Relaxed structures: Zn0.25Cd0.75Se/Cd0.625Mg0.375S0.0625Se0.9375 on InP(001)

Each layer is strained to the substrate's lattice, and an alloy is one quasirandom cell.

Bulk Cd0.625Mg0.375S0.0625Se0.9375, strained in its (001) plane (10 Cd, 6 Mg, 1 S and 15 Se atoms), relaxed in r2SCAN+rVV10:
32
Lattice="8.3226 0 0 0 8.3226 0 0 0 12.4639" pbc="T T T"
Mg 4.165 4.17 0.744
Cd 8.299 4.186 0.76
Mg 4.223 8.313 0.804
Cd 8.243 8.297 0.816
Se 2.125 4.169 2.273
Se 6.179 4.216 2.321
Se 2.121 8.322 2.266
S 6.173 8.253 2.312
Cd 6.232 2.018 3.786
Mg 6.243 6.302 3.806
Cd 2.08 2.082 3.874
Cd 2.098 6.248 3.894
Se 4.182 2.076 5.447
Se 8.293 2.074 5.436
Se 4.249 6.251 5.401
Se 8.256 6.252 5.385
Cd 4.195 4.178 7.023
Cd 8.303 4.18 7.023
Cd 4.189 8.31 7.034
Cd 8.31 8.307 7.038
Se 2.091 4.21 8.613
Se 2.092 8.267 8.617
Se 6.244 -0.001 8.678
Se 6.244 4.164 8.677
Cd 2.128 2.074 10.172
Mg 6.241 2.081 10.153
Mg 2.091 6.243 10.167
Mg 6.19 6.243 10.16
Se 8.3 6.259 11.601
Se 8.28 2.064 11.672
Se 4.149 6.257 11.711
Se 4.246 2.066 11.759

A superlattice of the two layers (32 Cd, 9 Mg, 2 S, 46 Se and 7 Zn atoms), relaxed in r2SCAN:
96
Lattice="8.3226 0 0 0 8.3226 0 0 0 37.1202" pbc="T T T"
Cd 0.038 4.179 0.725
Cd 4.107 4.181 0.763
Zn 0.041 8.298 0.772
Cd 4.104 8.302 0.796
Se 6.35 8.3 2.176
Se 6.242 4.18 2.27
Se 2.063 4.171 2.438
Se 1.963 8.303 2.359
Zn 2.051 2.058 3.749
Cd 6.248 2.051 3.784
Zn 2.051 6.255 3.795
Cd 6.251 6.269 3.851
Se 0.112 2.079 5.245
Se 4.032 2.068 5.216
Se 0.125 6.239 5.309
Se 4.022 6.246 5.276
Cd 0.062 0.025 6.883
Cd 4.093 0.022 6.878
Cd 0.051 4.131 6.891
Cd 4.082 4.131 6.884
Se 6.242 0 8.408
Se 6.238 4.162 8.433
Se 2.076 0.107 8.572
Se 2.058 4.036 8.598
Cd 2.058 6.246 10.036
Cd 6.293 6.257 10.05
Zn 2.055 2.054 10.057
Cd 6.283 2.067 10.054
Se 4.047 2.082 11.473
Se 0.13 1.973 11.6
Se 4.162 6.233 11.591
Se 0.03 6.349 11.715
Zn 0.085 0.029 13.148
Cd 4.084 0.033 13.131
Cd 0.087 4.128 13.149
Cd 4.056 4.121 13.141
Se 6.348 0.042 14.486
Se 6.226 4.14 14.605
Se 1.988 0.014 14.756
Se 2.082 4.155 14.892
Cd 6.224 6.288 16.101
Zn 2.074 2.047 16.206
Cd 6.222 2.052 16.176
Zn 2.08 6.283 16.183
Se 0.084 2.057 17.641
Se 0.077 6.27 17.595
Se 4.069 6.287 17.648
Se 4.056 2.04 17.689
Mg 4.128 4.175 19.11
Cd 0.02 4.18 19.191
Mg 4.197 8.311 19.228
Cd 8.291 8.305 19.266
Se 2.151 4.174 20.724
Se 6.162 4.223 20.68
Se 2.142 8.318 20.746
S 6.173 8.27 20.704
Cd 6.217 2.041 22.192
Mg 6.232 6.309 22.188
Cd 2.08 2.092 22.329
Cd 2.095 6.24 22.36
Se 4.269 6.251 23.83
Se 8.225 6.251 23.808
Se 4.191 2.08 23.89
Se 8.273 2.08 23.865
Cd 4.191 4.186 25.464
Cd 8.293 4.185 25.462
Cd 4.186 8.306 25.473
Cd 8.3 8.306 25.472
Se 2.086 4.219 27.056
Se 6.238 4.166 27.122
Se 2.087 8.264 27.061
Se 6.238 8.321 27.126
Cd 2.126 2.077 28.62
Mg 6.215 2.085 28.59
Mg 2.118 6.244 28.625
Mg 6.212 6.241 28.602
Se 8.315 6.25 30.036
Se 8.26 2.071 30.098
Se 4.246 2.077 30.22
Se 4.179 6.243 30.163
Mg 4.201 4.176 31.691
Cd 8.293 4.181 31.666
Mg 4.264 8.303 31.705
Cd 8.241 8.299 31.697
Se 2.133 8.32 33.117
Se 2.121 4.165 33.178
S 6.194 8.257 33.228
Se 6.212 4.223 33.289
Cd 6.266 2.002 34.746
Cd 2.057 2.054 34.75
Cd 2.068 6.27 34.766
Mg 6.271 6.336 34.753
Se 4.153 2.069 36.324
Se 4.217 6.255 36.267
Se 0.013 1.955 36.411
Se 8.291 6.367 36.356
